Relaxed structures from a DFT study of C at the coincidence interface of Cu(111) with Ru(0001)

They can include metastable forms and reference structures, such as a clean host or a free molecule. Learned potentials proposed many of the starting structures, and made any amorphous part.

A slab (CCu91Ru48), relaxed in r2SCAN with the first 25 atoms held:
140
Lattice="8.8487 2.1895 0 -6.3205 6.5684 0 0 0 34.05" pbc="T T F"
Ru 1.866 1.82 12.896
Ru -0.639 2.51 12.896
Ru 6.286 2.876 12.884
Ru 3.737 3.631 12.874
Ru 1.248 4.398 12.884
Ru -1.245 5.075 12.879
Ru 5.706 5.415 12.874
Ru -3.764 5.81 12.884
Ru 3.176 6.228 12.874
Ru -6.305 6.564 12.896
Ru 0.625 6.947 12.879
Ru -1.93 7.631 12.879
Cu 0.414 1.442 15.114
Cu 5.542 1.466 15.132
Cu 0.399 5.747 15.132
Cu -2.17 5.871 15.132
Cu 3.009 1.429 15.15
Cu 1.751 3.516 15.176
Cu -0.872 3.696 15.15
Cu 6.798 3.752 15.176
Cu -4.779 5.815 15.176
Cu 1.633 7.959 15.15
Cu 4.342 3.646 15.269
Cu -3.458 3.742 15.269
Cu 2.887 5.697 15.269
C 0.618 6.912 5.39
Ru 5.822 1.505 6.423
Ru 0.17 5.368 6.424
Ru 2.177 7.302 6.428
Ru -1.056 1.12 6.524
Ru 3.349 2.175 6.507
Ru 0.825 2.895 6.506
Ru -1.706 3.623 6.508
Ru 5.249 4 6.508
Ru 2.756 4.692 6.524
Ru -2.381 6.174 6.52
Ru 4.624 6.548 6.511
Ru -4.857 6.919 6.507
Ru 1.881 1.806 8.623
Ru -0.646 2.534 8.612
Ru 6.303 2.897 8.599
Ru 3.776 3.632 8.603
Ru 1.247 4.364 8.597
Ru -1.272 5.088 8.593
Ru 5.673 5.453 8.617
Ru -3.807 5.819 8.606
Ru 3.146 6.19 8.595
Ru 0.621 6.916 8.632
Ru -1.907 7.648 8.591
Ru 2.515 8.735 8.604
Ru 3.362 2.17 10.772
Ru 0.831 2.909 10.779
Ru 7.782 3.259 10.796
Ru -1.691 3.632 10.773
Ru 5.253 3.987 10.785
Ru 2.725 4.736 10.802
Ru 0.2 5.46 10.752
Ru -2.318 6.185 10.767
Ru 4.631 6.55 10.785
Ru -4.852 6.913 10.778
Ru 2.099 7.284 10.773
Ru -0.435 8.006 10.752
Cu 1.681 0.729 17.214
Cu 0.392 2.889 17.214
Cu 8.015 2.883 17.213
Cu -0.878 5.096 17.229
Cu 0.42 7.249 17.229
Cu -2.094 7.296 17.229
Cu -2.122 2.916 17.259
Cu 2.961 2.894 17.258
Cu 5.52 2.888 17.27
Cu 1.643 5.047 17.27
Cu -3.395 5.136 17.272
Cu 4.206 5.087 17.315
Cu 2.929 7.26 17.258
Cu -0.856 2.154 19.3
Cu 1.669 2.171 19.3
Cu 4.213 2.168 19.316
Cu 6.749 2.15 19.31
Cu 0.391 4.344 19.309
Cu 2.932 4.35 19.332
Cu 5.474 4.348 19.334
Cu -2.126 4.358 19.316
Cu -5.9 6.544 19.299
Cu -0.853 6.542 19.303
Cu 1.675 6.532 19.315
Cu -3.379 6.564 19.31
Cu 4.204 6.55 19.333
Cu 0.407 1.427 21.369
Cu 2.935 1.434 21.376
Cu 5.467 1.427 21.375
Cu -3.385 3.617 21.387
Cu -0.862 3.612 21.375
Cu 1.665 3.616 21.379
Cu 4.199 3.617 21.387
Cu 6.731 3.612 21.379
Cu -4.646 5.812 21.38
Cu -2.122 5.809 21.375
Cu 0.405 5.804 21.375
Cu 2.935 5.806 21.387
Cu 1.678 7.993 21.375
Cu 1.668 0.698 23.44
Cu -2.124 2.884 23.444
Cu 0.402 2.884 23.44
Cu 2.931 2.887 23.444
Cu 5.461 2.885 23.443
Cu 7.99 2.884 23.44
Cu -3.388 5.076 23.444
Cu -0.861 5.074 23.439
Cu 1.666 5.075 23.443
Cu 4.196 5.075 23.448
Cu -2.124 7.266 23.44
Cu 0.405 7.264 23.44
Cu 2.933 7.266 23.444
Cu -0.863 2.147 25.499
Cu 1.664 2.148 25.499
Cu 4.193 2.148 25.499
Cu 6.722 2.148 25.499
Cu -2.127 4.338 25.5
Cu 0.4 4.337 25.498
Cu 2.928 4.338 25.502
Cu 5.457 4.337 25.502
Cu -5.919 6.527 25.5
Cu -3.391 6.528 25.499
Cu -0.863 6.527 25.497
Cu 1.665 6.527 25.5
Cu 4.194 6.527 25.502
Cu 0.401 1.415 27.542
Cu 2.929 1.415 27.541
Cu 5.457 1.415 27.541
Cu -3.391 3.605 27.543
Cu -0.863 3.605 27.542
Cu 1.664 3.605 27.542
Cu 4.193 3.605 27.543
Cu 6.722 3.604 27.542
Cu -4.655 5.795 27.542
Cu -2.127 5.795 27.541
Cu 0.401 5.794 27.54
Cu 2.929 5.794 27.543
Cu 1.665 7.984 27.541

A slab (CCu91Ru48), relaxed in r2SCAN with the first 25 atoms held:
140
Lattice="8.8487 2.1895 0 -6.3205 6.5684 0 0 0 34.05" pbc="T T F"
Ru 1.866 1.82 12.896
Ru -0.639 2.51 12.896
Ru 6.286 2.876 12.884
Ru 3.737 3.631 12.874
Ru 1.248 4.398 12.884
Ru -1.245 5.075 12.879
Ru 5.706 5.415 12.874
Ru -3.764 5.81 12.884
Ru 3.176 6.228 12.874
Ru -6.305 6.564 12.896
Ru 0.625 6.947 12.879
Ru -1.93 7.631 12.879
Cu 0.414 1.442 15.114
Cu 5.542 1.466 15.132
Cu 0.399 5.747 15.132
Cu -2.17 5.871 15.132
Cu 3.009 1.429 15.15
Cu 1.751 3.516 15.176
Cu -0.872 3.696 15.15
Cu 6.798 3.752 15.176
Cu -4.779 5.815 15.176
Cu 1.633 7.959 15.15
Cu 4.342 3.646 15.269
Cu -3.458 3.742 15.269
Cu 2.887 5.697 15.269
C 0.409 1.441 5.318
Ru 0.848 2.975 6.382
Ru 7.715 3.244 6.388
Ru -4.8 6.865 6.382
Ru 3.393 2.182 6.512
Ru -1.722 3.655 6.512
Ru 5.256 3.996 6.521
Ru 2.731 4.727 6.521
Ru 0.2 5.457 6.512
Ru -2.325 6.185 6.516
Ru 4.626 6.548 6.518
Ru 2.09 7.245 6.511
Ru -0.433 8.01 6.516
Ru 1.885 1.808 8.606
Ru -0.641 2.534 8.607
Ru 6.301 2.901 8.648
Ru 3.779 3.634 8.607
Ru 1.259 4.369 8.644
Ru -1.27 5.088 8.601
Ru 5.679 5.45 8.605
Ru -3.797 5.813 8.644
Ru 3.155 6.188 8.605
Ru 0.624 6.921 8.6
Ru -1.91 7.644 8.602
Ru 2.521 8.742 8.607
Ru 3.358 2.17 10.774
Ru 0.832 2.905 10.771
Ru 7.787 3.263 10.771
Ru -1.688 3.627 10.773
Ru 5.253 3.992 10.794
Ru 2.731 4.735 10.793
Ru 0.199 5.464 10.761
Ru -2.316 6.186 10.759
Ru 4.635 6.547 10.793
Ru -4.849 6.917 10.77
Ru 2.102 7.287 10.773
Ru -0.432 8.002 10.761
Cu 1.681 0.729 17.213
Cu 0.393 2.89 17.213
Cu 8.015 2.883 17.213
Cu -0.878 5.096 17.23
Cu 0.42 7.249 17.23
Cu -2.094 7.296 17.23
Cu -2.122 2.917 17.258
Cu 2.962 2.894 17.257
Cu 5.521 2.888 17.27
Cu 1.644 5.048 17.27
Cu -3.395 5.136 17.271
Cu 4.206 5.087 17.315
Cu 2.929 7.26 17.258
Cu -0.855 2.154 19.299
Cu 1.67 2.17 19.299
Cu 4.213 2.168 19.316
Cu 6.75 2.15 19.31
Cu 0.392 4.344 19.309
Cu 2.932 4.35 19.333
Cu 5.475 4.348 19.333
Cu -2.125 4.358 19.316
Cu -5.9 6.544 19.299
Cu -0.852 6.542 19.305
Cu 1.676 6.532 19.315
Cu -3.378 6.564 19.31
Cu 4.205 6.55 19.333
Cu 0.408 1.427 21.369
Cu 2.935 1.434 21.376
Cu 5.467 1.427 21.375
Cu -3.384 3.617 21.387
Cu -0.861 3.612 21.375
Cu 1.666 3.616 21.379
Cu 4.2 3.617 21.387
Cu 6.732 3.611 21.379
Cu -4.645 5.812 21.38
Cu -2.121 5.809 21.376
Cu 0.406 5.804 21.375
Cu 2.936 5.806 21.387
Cu 1.679 7.993 21.376
Cu 1.669 0.698 23.441
Cu -2.123 2.884 23.445
Cu 0.403 2.884 23.441
Cu 2.932 2.887 23.444
Cu 5.462 2.885 23.444
Cu 7.992 2.884 23.441
Cu -3.387 5.076 23.444
Cu -0.86 5.074 23.44
Cu 1.667 5.075 23.444
Cu 4.197 5.075 23.449
Cu -2.123 7.266 23.439
Cu 0.406 7.264 23.439
Cu 2.935 7.265 23.445
Cu -0.862 2.147 25.5
Cu 1.666 2.148 25.5
Cu 4.194 2.148 25.5
Cu 6.723 2.147 25.499
Cu -2.126 4.337 25.5
Cu 0.401 4.337 25.499
Cu 2.93 4.337 25.502
Cu 5.459 4.337 25.503
Cu -5.918 6.527 25.5
Cu -3.39 6.528 25.499
Cu -0.862 6.527 25.497
Cu 1.667 6.527 25.5
Cu 4.195 6.527 25.503
Cu 0.402 1.415 27.542
Cu 2.93 1.415 27.541
Cu 5.459 1.415 27.541
Cu -3.389 3.604 27.544
Cu -0.862 3.604 27.542
Cu 1.666 3.605 27.542
Cu 4.194 3.604 27.544
Cu 6.723 3.604 27.543
Cu -4.654 5.794 27.542
Cu -2.126 5.794 27.541
Cu 0.402 5.794 27.54
Cu 2.93 5.794 27.543
Cu 1.666 7.984 27.542

A slab (CCu91Ru48), relaxed in r2SCAN with the first 25 atoms held:
140
Lattice="8.8487 2.1895 0 -6.3205 6.5684 0 0 0 34.05" pbc="T T F"
Ru 1.866 1.82 12.896
Ru -0.639 2.51 12.896
Ru 6.286 2.876 12.884
Ru 3.737 3.631 12.874
Ru 1.248 4.398 12.884
Ru -1.245 5.075 12.879
Ru 5.706 5.415 12.874
Ru -3.764 5.81 12.884
Ru 3.176 6.228 12.874
Ru -6.305 6.564 12.896
Ru 0.625 6.947 12.879
Ru -1.93 7.631 12.879
Cu 0.414 1.442 15.114
Cu 5.542 1.466 15.132
Cu 0.399 5.747 15.132
Cu -2.17 5.871 15.132
Cu 3.009 1.429 15.15
Cu 1.751 3.516 15.176
Cu -0.872 3.696 15.15
Cu 6.798 3.752 15.176
Cu -4.779 5.815 15.176
Cu 1.633 7.959 15.15
Cu 4.342 3.646 15.269
Cu -3.458 3.742 15.269
Cu 2.887 5.697 15.269
Ru 3.357 2.175 6.508
Ru 0.828 2.901 6.508
Ru 7.784 3.264 6.508
Ru -1.699 3.628 6.508
Ru 5.254 3.996 6.511
Ru 2.727 4.727 6.511
Ru 0.198 5.455 6.505
Ru -2.33 6.186 6.505
Ru 4.624 6.551 6.511
Ru -4.856 6.918 6.508
Ru 2.098 7.281 6.508
Ru -0.433 8.011 6.505
Ru 1.884 1.808 8.613
Ru -0.643 2.535 8.613
Ru 6.309 2.903 8.607
Ru 3.78 3.633 8.606
Ru 1.255 4.362 8.606
Ru -1.275 5.089 8.6
Ru 5.677 5.454 8.605
Ru -3.803 5.82 8.607
Ru 3.152 6.186 8.605
Ru 0.624 6.917 8.599
Ru -1.909 7.647 8.6
Ru 2.519 8.741 8.613
Ru 3.361 2.171 10.775
Ru 0.832 2.907 10.781
Ru 7.785 3.263 10.781
Ru -1.691 3.63 10.775
Ru 5.254 3.99 10.788
Ru 2.728 4.735 10.788
Ru 0.201 5.462 10.753
Ru -2.318 6.186 10.754
Ru 4.636 6.55 10.787
Ru -4.848 6.916 10.78
Ru 2.1 7.283 10.775
Ru -0.432 8.005 10.754
Cu 1.681 0.728 17.214
Cu 0.392 2.889 17.211
Cu 8.016 2.882 17.215
Cu -0.878 5.095 17.228
Cu 0.419 7.248 17.228
Cu -2.095 7.295 17.231
Cu -2.121 2.915 17.257
Cu 2.961 2.895 17.257
Cu 5.52 2.887 17.269
Cu 1.644 5.047 17.269
Cu -3.396 5.136 17.272
Cu 4.206 5.087 17.317
Cu 2.929 7.259 17.259
Cu 6.749 2.147 19.308
Cu -0.853 2.154 19.302
Cu 1.669 2.171 19.298
Cu 4.212 2.169 19.314
Cu 0.392 4.343 19.306
Cu 5.476 4.348 19.331
Cu -2.123 4.357 19.314
Cu 2.931 4.351 19.334
Cu -5.899 6.541 19.303
Cu -0.854 6.539 19.305
Cu 1.674 6.531 19.313
Cu -3.381 6.563 19.314
Cu 4.206 6.552 19.337
Cu 0.415 1.423 21.372
Cu 2.936 1.436 21.375
Cu 5.463 1.422 21.37
Cu -3.381 3.614 21.386
Cu -0.858 3.611 21.375
Cu 1.665 3.616 21.378
Cu 4.2 3.621 21.381
Cu 6.738 3.609 21.374
Cu -4.645 5.81 21.393
Cu -2.125 5.803 21.377
Cu 0.406 5.8 21.375
Cu 2.936 5.811 21.388
Cu 1.677 7.99 21.374
Cu -2.121 2.879 23.442
Cu 0.406 2.878 23.44
Cu 2.932 2.886 23.442
Cu 5.463 2.88 23.413
Cu 8 2.882 23.444
Cu -0.863 5.07 23.439
Cu 1.67 5.074 23.443
Cu -2.126 7.255 23.444
Cu 0.406 7.259 23.437
Cu 1.678 0.695 23.452
Cu -3.39 5.066 23.456
Cu 4.195 5.078 23.452
Cu 2.931 7.269 23.456
Cu 1.677 2.149 25.506
Cu 4.178 2.132 25.494
Cu 6.747 2.14 25.492
Cu -0.836 2.163 25.511
Cu -2.129 4.33 25.506
Cu 0.404 4.338 25.487
Cu 2.907 4.351 25.514
Cu 5.457 4.361 25.497
Cu -5.909 6.534 25.515
Cu -3.385 6.52 25.514
Cu -0.858 6.497 25.507
Cu 1.663 6.536 25.506
Cu 4.188 6.53 25.518
C 5.459 2.876 26.811
Cu 0.456 1.431 27.574
Cu 2.924 1.388 27.575
Cu -3.408 3.633 27.578
Cu -0.838 3.635 27.564
Cu 1.634 3.609 27.565
Cu -2.136 5.745 27.572
Cu -4.651 5.797 27.56
Cu 0.42 5.763 27.562
Cu 2.895 5.835 27.575
Cu 1.7 7.993 27.575
Cu 4.034 3.698 27.701
Cu 6.882 3.705 27.7
Cu -0.851 7.798 27.697
